Relaxed structures from a DFT study of NH2 adsorbed on Rh(111) precovered with 3.0 CH2CHCH2 per nm²

They can include metastable forms and reference structures, such as a clean host or a free molecule. Learned potentials proposed many of the starting structures, and made any amorphous part.

A slab (C9H15Rh64), relaxed in rev-vdW-DF2 with the first 32 atoms held:
88
Lattice="10.7803 0 0 -5.3901 9.336 0 0 0 25" pbc="T T F"
Rh 0 1.556 6
Rh 2.695 1.556 6
Rh 5.39 1.556 6
Rh 8.085 1.556 6
Rh -1.347 3.89 6
Rh 1.347 3.89 6
Rh 4.043 3.89 6
Rh 6.738 3.89 6
Rh -2.695 6.224 6
Rh 0 6.224 6
Rh 2.695 6.224 6
Rh 5.39 6.224 6
Rh -4.043 8.558 6
Rh -1.348 8.558 6
Rh 1.348 8.558 6
Rh 4.043 8.558 6
Rh 1.347 0.778 8.2
Rh 4.043 0.778 8.2
Rh 6.738 0.778 8.2
Rh 9.433 0.778 8.2
Rh 0 3.112 8.2
Rh 2.695 3.112 8.2
Rh 5.39 3.112 8.2
Rh 8.085 3.112 8.2
Rh -1.347 5.446 8.2
Rh 1.347 5.446 8.2
Rh 4.043 5.446 8.2
Rh 6.738 5.446 8.2
Rh -2.695 7.78 8.2
Rh 0 7.78 8.2
Rh 2.695 7.78 8.2
Rh 5.39 7.78 8.2
Rh 1.345 2.336 10.344
Rh 8.08 0.021 10.387
Rh 4.042 2.346 10.367
Rh 6.737 2.33 10.371
Rh 9.418 2.336 10.382
Rh -2.698 4.675 10.375
Rh -0.013 4.667 10.369
Rh 2.695 4.68 10.382
Rh 5.39 4.665 10.372
Rh -1.346 7.012 10.371
Rh 1.358 6.998 10.384
Rh 4.029 7.003 10.371
Rh 6.729 7.005 10.373
Rh -5.388 9.331 10.369
Rh -2.696 9.33 10.382
Rh -0.021 9.328 10.388
Rh 0.015 1.556 12.505
Rh 2.676 1.589 12.499
Rh 5.367 1.567 12.507
Rh 1.319 3.882 12.499
Rh 6.702 3.904 12.517
Rh -2.699 6.21 12.509
Rh -0.014 6.216 12.51
Rh 5.397 6.247 12.509
Rh 1.34 8.567 12.512
Rh 4.04 8.565 12.507
Rh -1.343 3.888 12.629
Rh 4.021 3.885 12.639
Rh -4.058 8.58 12.639
Rh 8.075 1.554 12.713
Rh 2.679 6.239 12.724
Rh -1.345 8.563 12.715
C 8.1 2.649 14.708
C -1.527 3.541 14.701
C 3.777 4.211 14.708
C 3.582 5.656 14.72
C -2.346 8.07 14.718
C -3.687 8.637 14.712
C 8.166 1.233 14.824
C 2.322 6.308 14.828
C -1.141 8.819 14.826
H 7.118 3.122 14.862
H 4.482 6.267 14.885
H -2.279 6.983 14.874
H 2.91 3.628 15.05
H 1.64 0.344 15.053
H 4.182 0.542 15.098
H 9.122 0.775 15.104
H -0.591 3.086 15.056
H -1.71 4.528 15.147
H 1.444 5.709 15.097
H 7.28 0.694 15.172
H 4.717 3.872 15.163
H 2.297 7.343 15.183
H -4.458 7.999 15.163
H -0.241 8.308 15.182

A slab (C9H15Rh64), relaxed in rev-vdW-DF2 with the first 32 atoms held:
88
Lattice="10.7803 0 0 -5.3901 9.336 0 0 0 25" pbc="T T F"
Rh 0 1.556 6
Rh 2.695 1.556 6
Rh 5.39 1.556 6
Rh 8.085 1.556 6
Rh -1.347 3.89 6
Rh 1.347 3.89 6
Rh 4.043 3.89 6
Rh 6.738 3.89 6
Rh -2.695 6.224 6
Rh 0 6.224 6
Rh 2.695 6.224 6
Rh 5.39 6.224 6
Rh -4.043 8.558 6
Rh -1.348 8.558 6
Rh 1.348 8.558 6
Rh 4.043 8.558 6
Rh 1.347 0.778 8.2
Rh 4.043 0.778 8.2
Rh 6.738 0.778 8.2
Rh 9.433 0.778 8.2
Rh 0 3.112 8.2
Rh 2.695 3.112 8.2
Rh 5.39 3.112 8.2
Rh 8.085 3.112 8.2
Rh -1.347 5.446 8.2
Rh 1.347 5.446 8.2
Rh 4.043 5.446 8.2
Rh 6.738 5.446 8.2
Rh -2.695 7.78 8.2
Rh 0 7.78 8.2
Rh 2.695 7.78 8.2
Rh 5.39 7.78 8.2
Rh 8.082 0.003 10.346
Rh 0.003 0.007 10.382
Rh 5.383 0.012 10.371
Rh -1.337 2.333 10.382
Rh 1.338 2.342 10.377
Rh 4.035 2.334 10.374
Rh 6.731 2.345 10.383
Rh -0.009 4.681 10.369
Rh 2.698 4.671 10.37
Rh 5.394 4.67 10.368
Rh 8.065 4.659 10.388
Rh -4.046 7.017 10.374
Rh -1.339 6.997 10.386
Rh 1.336 6.998 10.383
Rh 4.031 6.998 10.365
Rh -2.704 9.333 10.365
Rh 8.087 1.544 12.509
Rh 2.7 1.575 12.509
Rh -1.36 3.902 12.507
Rh 1.331 3.888 12.502
Rh 4.014 3.92 12.517
Rh -2.715 6.236 12.515
Rh 5.371 6.245 12.506
Rh -1.363 8.581 12.516
Rh 1.337 8.59 12.5
Rh 4.007 8.558 12.498
Rh 5.387 1.552 12.627
Rh 2.687 6.251 12.641
Rh -4.058 8.549 12.633
Rh -0.015 1.566 12.731
Rh 6.73 3.905 12.71
Rh -0.025 6.238 12.726
C 0.911 0.979 14.721
C 5.569 1.881 14.701
C 5.756 3.326 14.7
C 0.925 5.761 14.724
C 2.275 6.313 14.707
C -4.258 8.874 14.707
C -0.363 1.604 14.834
H 4.851 3.937 14.84
C 7.011 3.986 14.825
C -0.268 6.53 14.828
H 1.798 1.609 14.884
H 0.846 4.678 14.897
H 2.348 7.357 15.043
H 9.555 0.983 15.104
H 6.431 1.304 15.066
H 4.619 1.54 15.135
H 7.883 3.391 15.121
H -0.185 7.591 15.089
H 5.673 8.273 15.06
H -3.301 8.551 15.14
H -0.412 2.633 15.203
H 7.024 5.024 15.168
H 3.038 5.671 15.167
H -1.181 6.043 15.184

A slab (C9H15Rh64), relaxed in rev-vdW-DF2 with the first 32 atoms held:
88
Lattice="10.7803 0 0 -5.3901 9.336 0 0 0 25" pbc="T T F"
Rh 0 1.556 6
Rh 2.695 1.556 6
Rh 5.39 1.556 6
Rh 8.085 1.556 6
Rh -1.347 3.89 6
Rh 1.347 3.89 6
Rh 4.043 3.89 6
Rh 6.738 3.89 6
Rh -2.695 6.224 6
Rh 0 6.224 6
Rh 2.695 6.224 6
Rh 5.39 6.224 6
Rh -4.043 8.558 6
Rh -1.348 8.558 6
Rh 1.348 8.558 6
Rh 4.043 8.558 6
Rh 1.347 0.778 8.2
Rh 4.043 0.778 8.2
Rh 6.738 0.778 8.2
Rh 9.433 0.778 8.2
Rh 0 3.112 8.2
Rh 2.695 3.112 8.2
Rh 5.39 3.112 8.2
Rh 8.085 3.112 8.2
Rh -1.347 5.446 8.2
Rh 1.347 5.446 8.2
Rh 4.043 5.446 8.2
Rh 6.738 5.446 8.2
Rh -2.695 7.78 8.2
Rh 0 7.78 8.2
Rh 2.695 7.78 8.2
Rh 5.39 7.78 8.2
Rh 4.038 7.003 10.349
Rh 2.684 0.009 10.374
Rh 8.078 0.006 10.384
Rh 1.341 2.346 10.361
Rh 4.05 2.339 10.374
Rh 6.743 2.334 10.362
Rh 9.421 2.328 10.377
Rh -2.704 4.681 10.377
Rh 0.006 4.669 10.376
Rh 2.687 4.665 10.386
Rh 5.372 4.659 10.384
Rh -4.043 7.007 10.385
Rh -1.359 6.997 10.362
Rh 1.34 7.022 10.382
Rh -5.379 9.334 10.384
Rh -0.007 9.33 10.376
Rh -0.007 1.576 12.511
Rh 2.683 1.553 12.501
Rh 5.371 1.566 12.506
Rh -1.36 3.893 12.519
Rh 6.734 3.893 12.511
Rh -0.019 6.233 12.513
Rh 5.355 6.224 12.504
Rh 2.687 6.252 12.505
Rh 4.05 8.548 12.509
Rh -1.352 8.566 12.502
Rh 8.095 1.561 12.629
Rh 1.324 3.914 12.634
Rh -2.71 6.21 12.634
Rh 4.041 3.895 12.724
Rh -4.057 8.57 12.73
Rh 1.338 8.56 12.721
C 6.755 0.321 14.713
C 7.899 1.226 14.702
C 3.027 3.391 14.719
C 1.685 3.956 14.709
C -2.933 6.539 14.706
C -3.138 7.982 14.72
C 4.23 4.144 14.835
C 1.449 8.241 14.83
C -4.405 8.623 14.833
H 5.768 0.782 14.867
H 3.098 2.303 14.867
H -2.243 8.601 14.883
H 8.839 0.783 15.06
H 7.708 2.217 15.134
H 0.907 3.316 15.146
H 1.619 4.997 15.057
H 4.155 5.202 15.112
H 6.988 5.949 15.055
H -1.984 6.201 15.144
H 2.412 7.798 15.108
H 5.506 8.013 15.105
H 0.947 0.32 15.193
H 5.133 3.642 15.194
H 0.573 7.687 15.182

A slab (C9H15Rh64), relaxed in rev-vdW-DF2 with the first 32 atoms held:
88
Lattice="10.7803 0 0 -5.3901 9.336 0 0 0 25" pbc="T T F"
Rh 0 1.556 6
Rh 2.695 1.556 6
Rh 5.39 1.556 6
Rh 8.085 1.556 6
Rh -1.347 3.89 6
Rh 1.347 3.89 6
Rh 4.043 3.89 6
Rh 6.738 3.89 6
Rh -2.695 6.224 6
Rh 0 6.224 6
Rh 2.695 6.224 6
Rh 5.39 6.224 6
Rh -4.043 8.558 6
Rh -1.348 8.558 6
Rh 1.348 8.558 6
Rh 4.043 8.558 6
Rh 1.347 0.778 8.2
Rh 4.043 0.778 8.2
Rh 6.738 0.778 8.2
Rh 9.433 0.778 8.2
Rh 0 3.112 8.2
Rh 2.695 3.112 8.2
Rh 5.39 3.112 8.2
Rh 8.085 3.112 8.2
Rh -1.347 5.446 8.2
Rh 1.347 5.446 8.2
Rh 4.043 5.446 8.2
Rh 6.738 5.446 8.2
Rh -2.695 7.78 8.2
Rh 0 7.78 8.2
Rh 2.695 7.78 8.2
Rh 5.39 7.78 8.2
Rh 1.343 2.338 10.348
Rh 8.083 0.014 10.374
Rh 4.041 2.346 10.368
Rh 6.739 2.332 10.365
Rh 9.423 2.339 10.384
Rh -2.697 4.677 10.377
Rh -0.023 4.665 10.386
Rh 2.691 4.679 10.386
Rh 5.388 4.663 10.369
Rh -1.347 7.014 10.363
Rh 1.354 6.994 10.387
Rh 4.027 7.002 10.366
Rh 6.726 7.007 10.374
Rh -5.382 9.328 10.381
Rh -2.699 9.332 10.383
Rh -0.014 9.334 10.376
Rh 0.011 1.56 12.509
Rh 2.681 1.591 12.501
Rh 5.376 1.568 12.512
Rh 1.32 3.883 12.504
Rh 6.703 3.91 12.516
Rh -2.71 6.226 12.502
Rh -0.022 6.237 12.515
Rh 5.383 6.246 12.501
Rh 1.333 8.58 12.517
Rh 4.024 8.569 12.505
Rh 8.082 1.548 12.626
Rh 4.024 3.885 12.64
Rh -1.345 8.581 12.634
Rh -1.359 3.902 12.717
Rh 2.674 6.242 12.724
Rh -4.056 8.573 12.731
C 8.254 1.877 14.702
C 8.448 3.32 14.705
C 3.785 4.217 14.707
C 3.582 5.661 14.719
C -3.094 8.074 14.723
C -1.733 8.598 14.707
H 7.545 3.935 14.845
C -1.074 3.973 14.831
C 2.318 6.305 14.829
C -4.269 8.871 14.832
H 4.479 6.276 14.885
H -3.2 6.992 14.892
H 3.756 0.3 15.057
H 1.234 0.593 15.095
H 9.112 1.294 15.066
H 7.299 1.538 15.126
H -0.205 3.374 15.126
H 2.923 3.629 15.054
H 1.447 5.697 15.098
H -0.976 7.932 15.144
H 4.73 3.88 15.156
H -1.055 5.01 15.182
H 2.279 7.34 15.181
H 5.59 8.409 15.2

A slab (C9H17NRh64), relaxed in rev-vdW-DF2 with the first 32 atoms held:
91
Lattice="10.7803 0 0 -5.3901 9.336 0 0 0 22.5" pbc="T T F"
Rh 0 1.556 6
Rh 2.695 1.556 6
Rh 5.39 1.556 6
Rh 8.085 1.556 6
Rh -1.347 3.89 6
Rh 1.347 3.89 6
Rh 4.043 3.89 6
Rh 6.738 3.89 6
Rh -2.695 6.224 6
Rh 0 6.224 6
Rh 2.695 6.224 6
Rh 5.39 6.224 6
Rh -4.043 8.558 6
Rh -1.348 8.558 6
Rh 1.348 8.558 6
Rh 4.043 8.558 6
Rh 1.347 0.778 8.2
Rh 4.043 0.778 8.2
Rh 6.738 0.778 8.2
Rh 9.433 0.778 8.2
Rh 0 3.112 8.2
Rh 2.695 3.112 8.2
Rh 5.39 3.112 8.2
Rh 8.085 3.112 8.2
Rh -1.347 5.446 8.2
Rh 1.347 5.446 8.2
Rh 4.043 5.446 8.2
Rh 6.738 5.446 8.2
Rh -2.695 7.78 8.2
Rh 0 7.78 8.2
Rh 2.695 7.78 8.2
Rh 5.39 7.78 8.2
Rh 2.691 0.004 10.353
Rh 10.768 0.007 10.378
Rh -1.347 2.333 10.394
Rh 1.352 2.326 10.403
Rh 4.036 2.343 10.362
Rh 6.724 2.337 10.378
Rh -2.685 4.667 10.397
Rh -0.008 4.655 10.356
Rh 2.681 4.689 10.381
Rh 5.394 4.684 10.359
Rh -1.363 6.991 10.361
Rh 1.344 7.002 10.387
Rh 4.039 6.998 10.399
Rh 6.729 6.994 10.385
Rh 0.005 9.331 10.379
Rh 2.687 9.327 10.361
Rh 8.03 1.55 12.507
Rh 1.356 3.898 12.501
Rh 6.725 3.873 12.506
Rh 4.038 3.951 12.491
Rh -0.039 6.21 12.49
Rh -1.361 8.52 12.47
Rh -4.053 8.579 12.494
Rh 4.038 8.576 12.5
Rh 2.732 1.558 12.618
Rh 5.374 1.58 12.625
Rh -1.345 3.862 12.637
Rh 5.398 6.234 12.636
Rh 1.326 8.555 12.63
Rh 0.012 1.54 12.717
Rh -2.7 6.232 12.728
Rh 2.658 6.227 12.739
N 4.057 1.525 14.215
C -0.012 2.517 14.717
C -1.14 3.444 14.699
C 7.213 5.867 14.74
C 5.825 6.319 14.7
C 2.51 7.261 14.747
C 1.438 8.25 14.706
H 4.096 0.689 14.807
C -0.135 1.104 14.812
H 4.063 2.36 14.81
C 2.3 5.855 14.816
C -2.451 6.746 14.796
H 0.982 2.949 14.901
H 8.694 2.998 15.041
H 7.376 4.811 14.98
H 1.281 5.498 15.012
H 5.686 7.359 15.033
H 3.514 7.635 14.975
H -2.643 7.809 14.991
H 9.668 0.681 15.07
H 0.461 7.88 15.052
H 1.695 9.225 15.144
H 0.725 0.522 15.158
H -0.935 4.407 15.184
H 3.085 5.217 15.229
H 5.12 5.629 15.182
H -1.497 6.384 15.186

A slab (C9H17NRh64), relaxed in rev-vdW-DF2 with the first 32 atoms held:
91
Lattice="10.7803 0 0 -5.3901 9.336 0 0 0 22.5" pbc="T T F"
Rh 0 1.556 6
Rh 2.695 1.556 6
Rh 5.39 1.556 6
Rh 8.085 1.556 6
Rh -1.347 3.89 6
Rh 1.347 3.89 6
Rh 4.043 3.89 6
Rh 6.738 3.89 6
Rh -2.695 6.224 6
Rh 0 6.224 6
Rh 2.695 6.224 6
Rh 5.39 6.224 6
Rh -4.043 8.558 6
Rh -1.348 8.558 6
Rh 1.348 8.558 6
Rh 4.043 8.558 6
Rh 1.347 0.778 8.2
Rh 4.043 0.778 8.2
Rh 6.738 0.778 8.2
Rh 9.433 0.778 8.2
Rh 0 3.112 8.2
Rh 2.695 3.112 8.2
Rh 5.39 3.112 8.2
Rh 8.085 3.112 8.2
Rh -1.347 5.446 8.2
Rh 1.347 5.446 8.2
Rh 4.043 5.446 8.2
Rh 6.738 5.446 8.2
Rh -2.695 7.78 8.2
Rh 0 7.78 8.2
Rh 2.695 7.78 8.2
Rh 5.39 7.78 8.2
Rh -0.002 4.664 10.34
Rh -0.001 0.001 10.388
Rh 2.682 0.002 10.376
Rh 1.355 2.319 10.408
Rh 4.039 2.337 10.357
Rh 6.725 2.338 10.394
Rh 9.435 2.317 10.384
Rh 2.691 4.688 10.376
Rh 5.4 4.674 10.357
Rh 8.076 4.669 10.38
Rh -4.045 7.013 10.393
Rh -1.372 6.997 10.368
Rh 1.344 7.008 10.385
Rh 4.041 6.999 10.378
Rh -0.001 9.332 10.383
Rh 2.68 9.333 10.361
Rh 8.048 1.55 12.51
Rh -1.335 3.883 12.498
Rh 1.339 3.909 12.503
Rh 4.037 3.948 12.489
Rh -0.032 6.208 12.498
Rh 5.369 6.243 12.505
Rh -1.363 8.506 12.485
Rh 4.023 8.568 12.492
Rh 2.745 1.577 12.591
Rh 5.379 1.575 12.613
Rh 6.747 3.878 12.605
Rh 1.324 8.548 12.64
Rh -4.061 8.589 12.647
Rh -0.013 1.585 12.724
Rh -2.699 6.209 12.724
Rh 2.68 6.223 12.741
N 4.069 1.534 14.203
C -0.02 0.694 14.735
C 6.976 4.087 14.689
C 7.176 5.527 14.715
C 2.576 7.229 14.746
C 1.462 8.174 14.709
C -4.363 9.007 14.709
H 4.097 0.694 14.791
C 0.216 2.094 14.8
H 4.076 2.364 14.805
C 2.444 5.815 14.83
C -2.346 6.183 14.83
H 6.272 6.128 14.884
H 9.74 0.355 14.955
H 1.229 2.453 15.012
H 7.834 3.486 15.019
H 3.568 7.646 14.956
H 0.501 7.754 15.046
H 1.993 0.02 15.101
H 6.033 3.747 15.136
H 1.459 5.389 15.053
H -1.469 5.576 15.082
H -0.586 2.748 15.155
H 3.289 5.231 15.207
H -2.319 7.203 15.22
H 6.11 8.061 15.174
H 1.672 9.152 15.164

A slab (C9H17NRh64), relaxed in rev-vdW-DF2 with the first 32 atoms held:
91
Lattice="10.7803 0 0 -5.3901 9.336 0 0 0 22.5" pbc="T T F"
Rh 0 1.556 6
Rh 2.695 1.556 6
Rh 5.39 1.556 6
Rh 8.085 1.556 6
Rh -1.347 3.89 6
Rh 1.347 3.89 6
Rh 4.043 3.89 6
Rh 6.738 3.89 6
Rh -2.695 6.224 6
Rh 0 6.224 6
Rh 2.695 6.224 6
Rh 5.39 6.224 6
Rh -4.043 8.558 6
Rh -1.348 8.558 6
Rh 1.348 8.558 6
Rh 4.043 8.558 6
Rh 1.347 0.778 8.2
Rh 4.043 0.778 8.2
Rh 6.738 0.778 8.2
Rh 9.433 0.778 8.2
Rh 0 3.112 8.2
Rh 2.695 3.112 8.2
Rh 5.39 3.112 8.2
Rh 8.085 3.112 8.2
Rh -1.347 5.446 8.2
Rh 1.347 5.446 8.2
Rh 4.043 5.446 8.2
Rh 6.738 5.446 8.2
Rh -2.695 7.78 8.2
Rh 0 7.78 8.2
Rh 2.695 7.78 8.2
Rh 5.39 7.78 8.2
Rh -0.012 4.673 10.342
Rh 0.006 0.005 10.396
Rh 5.382 0.001 10.355
Rh 8.091 0.014 10.355
Rh 1.33 2.324 10.366
Rh 4.033 2.343 10.386
Rh 6.73 2.332 10.404
Rh 9.422 2.331 10.383
Rh 2.692 4.674 10.383
Rh 5.377 4.663 10.361
Rh 8.068 4.682 10.374
Rh -4.048 7.01 10.392
Rh -1.365 7.017 10.419
Rh 1.354 6.996 10.38
Rh 4.036 7.008 10.367
Rh -2.704 9.332 10.373
Rh 2.629 1.586 12.482
Rh -1.363 3.927 12.493
Rh 1.304 3.898 12.495
Rh 6.707 3.886 12.51
Rh -0.004 6.215 12.518
Rh 5.369 6.232 12.487
Rh 1.39 8.545 12.487
Rh 4.033 8.548 12.497
Rh 5.389 1.551 12.604
Rh 8.074 1.571 12.621
Rh 4.01 3.885 12.638
Rh -1.3 8.6 12.585
Rh -0.023 1.582 12.734
Rh -2.701 6.222 12.734
Rh 2.673 6.225 12.742
Rh -4.039 8.546 12.655
N 4.688 0.46 14.201
C 9.785 1.175 14.737
C 8.394 1.617 14.701
C 3.771 4.18 14.71
C 3.555 5.622 14.735
C -3.817 8.101 14.714
H 5.408 0.056 14.808
H 3.963 0.895 14.783
C 0.127 2.045 14.819
C -3.033 5.665 14.795
C 2.287 6.26 14.84
C -2.783 7.064 14.763
H 9.95 0.112 14.948
H 4.442 6.243 14.918
H -0.052 3.108 15.019
H 6.73 5.301 14.98
H -1.77 7.393 15.016
H 7.684 0.905 15.143
H 8.222 2.644 15.051
H 2.911 3.584 15.05
H 1.412 5.652 15.095
H 5.981 7.767 15.079
H 1.067 1.663 15.226
H 4.717 3.845 15.159
H -2.243 5.003 15.161
H 2.249 7.29 15.209
H -3.514 9.044 15.191

A slab (C9H17NRh64), relaxed in rev-vdW-DF2 with the first 32 atoms held:
91
Lattice="10.7803 0 0 -5.3901 9.336 0 0 0 22.5" pbc="T T F"
Rh 0 1.556 6
Rh 2.695 1.556 6
Rh 5.39 1.556 6
Rh 8.085 1.556 6
Rh -1.347 3.89 6
Rh 1.347 3.89 6
Rh 4.043 3.89 6
Rh 6.738 3.89 6
Rh -2.695 6.224 6
Rh 0 6.224 6
Rh 2.695 6.224 6
Rh 5.39 6.224 6
Rh -4.043 8.558 6
Rh -1.348 8.558 6
Rh 1.348 8.558 6
Rh 4.043 8.558 6
Rh 1.347 0.778 8.2
Rh 4.043 0.778 8.2
Rh 6.738 0.778 8.2
Rh 9.433 0.778 8.2
Rh 0 3.112 8.2
Rh 2.695 3.112 8.2
Rh 5.39 3.112 8.2
Rh 8.085 3.112 8.2
Rh -1.347 5.446 8.2
Rh 1.347 5.446 8.2
Rh 4.043 5.446 8.2
Rh 6.738 5.446 8.2
Rh -2.695 7.78 8.2
Rh 0 7.78 8.2
Rh 2.695 7.78 8.2
Rh 5.39 7.78 8.2
Rh 2.685 0.001 10.356
Rh 8.08 0 10.385
Rh 10.766 0.008 10.382
Rh -1.344 2.33 10.362
Rh 1.346 2.332 10.415
Rh 4.031 2.326 10.356
Rh 6.741 2.353 10.374
Rh -2.693 4.669 10.383
Rh 0.003 4.675 10.374
Rh 2.677 4.662 10.379
Rh 5.388 4.665 10.368
Rh -4.043 7.002 10.356
Rh -1.356 7.01 10.396
Rh 1.342 7.019 10.372
Rh 4.044 7.004 10.369
Rh 0.011 9.328 10.393
Rh 5.414 1.599 12.482
Rh 8.074 1.58 12.504
Rh -1.348 3.904 12.499
Rh 4.035 3.884 12.508
Rh -0.012 6.247 12.508
Rh 2.686 6.203 12.495
Rh 5.356 6.22 12.507
Rh -4.1 8.534 12.489
Rh 2.71 1.518 12.593
Rh -0.016 1.559 12.623
Rh -2.7 6.226 12.614
Rh 4.033 8.54 12.619
Rh -1.386 8.566 12.609
Rh 1.357 3.888 12.724
Rh 6.736 3.897 12.734
Rh 1.336 8.561 12.747
N 3.377 0.399 14.204
C 0.091 1.994 14.689
C 0.446 3.414 14.709
C 6.723 5.031 14.704
C -2.961 5.993 14.693
C 3.651 8.338 14.686
C 2.313 8.917 14.744
H 4.101 0.825 14.793
C 6.88 3.622 14.841
C 1.77 3.918 14.825
C 1.116 8.157 14.835
H -2.734 9.319 14.804
H -0.377 4.12 14.887
H 5.712 5.441 14.855
H 7.64 0.656 14.958
H 1.192 7.085 15.05
H 3.691 7.274 14.966
H 0.856 1.329 15.114
H -0.906 1.786 15.098
H 2.578 3.224 15.077
H 7.865 3.237 15.131
H -2.012 5.623 15.108
H -3.228 6.98 15.094
H 6.035 3.033 15.21
H 1.92 4.939 15.186
H 0.212 8.623 15.232
H 4.439 8.92 15.175

A slab (C9H15Rh64), relaxed in rev-vdW-DF2 with the first 32 atoms held:
88
Lattice="10.7803 0 0 -5.3901 9.336 0 0 0 22.5" pbc="T T F"
Rh 0 1.556 6
Rh 2.695 1.556 6
Rh 5.39 1.556 6
Rh 8.085 1.556 6
Rh -1.347 3.89 6
Rh 1.347 3.89 6
Rh 4.043 3.89 6
Rh 6.738 3.89 6
Rh -2.695 6.224 6
Rh 0 6.224 6
Rh 2.695 6.224 6
Rh 5.39 6.224 6
Rh -4.043 8.558 6
Rh -1.348 8.558 6
Rh 1.348 8.558 6
Rh 4.043 8.558 6
Rh 1.347 0.778 8.2
Rh 4.043 0.778 8.2
Rh 6.738 0.778 8.2
Rh 9.433 0.778 8.2
Rh 0 3.112 8.2
Rh 2.695 3.112 8.2
Rh 5.39 3.112 8.2
Rh 8.085 3.112 8.2
Rh -1.347 5.446 8.2
Rh 1.347 5.446 8.2
Rh 4.043 5.446 8.2
Rh 6.738 5.446 8.2
Rh -2.695 7.78 8.2
Rh 0 7.78 8.2
Rh 2.695 7.78 8.2
Rh 5.39 7.78 8.2
Rh -2.701 9.333 10.347
Rh 10.764 0.009 10.38
Rh -1.346 2.34 10.387
Rh 1.332 2.336 10.371
Rh 4.035 2.348 10.36
Rh 6.742 2.347 10.354
Rh -2.687 4.676 10.399
Rh -0.01 4.668 10.361
Rh 2.682 4.692 10.392
Rh 5.391 4.687 10.366
Rh -1.361 6.991 10.374
Rh 1.345 7.003 10.388
Rh 4.041 6.996 10.398
Rh 6.728 6.994 10.387
Rh 0.005 9.324 10.374
Rh 2.69 9.328 10.361
Rh 2.719 1.554 12.513
Rh 5.376 1.568 12.52
Rh 8.039 1.554 12.503
Rh 1.362 3.884 12.502
Rh 4.043 3.886 12.518
Rh 6.722 3.866 12.509
Rh -0.037 6.219 12.498
Rh -4.044 8.59 12.494
Rh -1.362 8.579 12.506
Rh 4.039 8.572 12.5
Rh -1.345 3.867 12.635
Rh 5.395 6.229 12.631
Rh 1.32 8.568 12.632
Rh 0.007 1.541 12.716
Rh -2.697 6.246 12.72
Rh 2.66 6.221 12.729
C 0.008 2.532 14.713
C -1.124 3.454 14.697
C 7.211 5.866 14.736
C 5.822 6.311 14.697
C 2.507 7.282 14.743
C 1.439 8.272 14.71
C -0.112 1.118 14.812
C 2.292 5.877 14.809
C -2.454 6.745 14.796
H 1.002 2.965 14.893
H 8.714 3.005 15.046
H 7.375 4.808 14.969
H 1.271 5.529 15.003
H 5.678 7.35 15.03
H 3.515 7.652 14.963
H -2.634 7.809 14.99
H 9.693 0.696 15.08
H 0.459 7.912 15.053
H 1.696 9.248 15.141
H 0.751 0.541 15.156
H -0.919 4.419 15.178
H 3.07 5.229 15.219
H 5.121 5.614 15.171
H -1.5 6.376 15.182
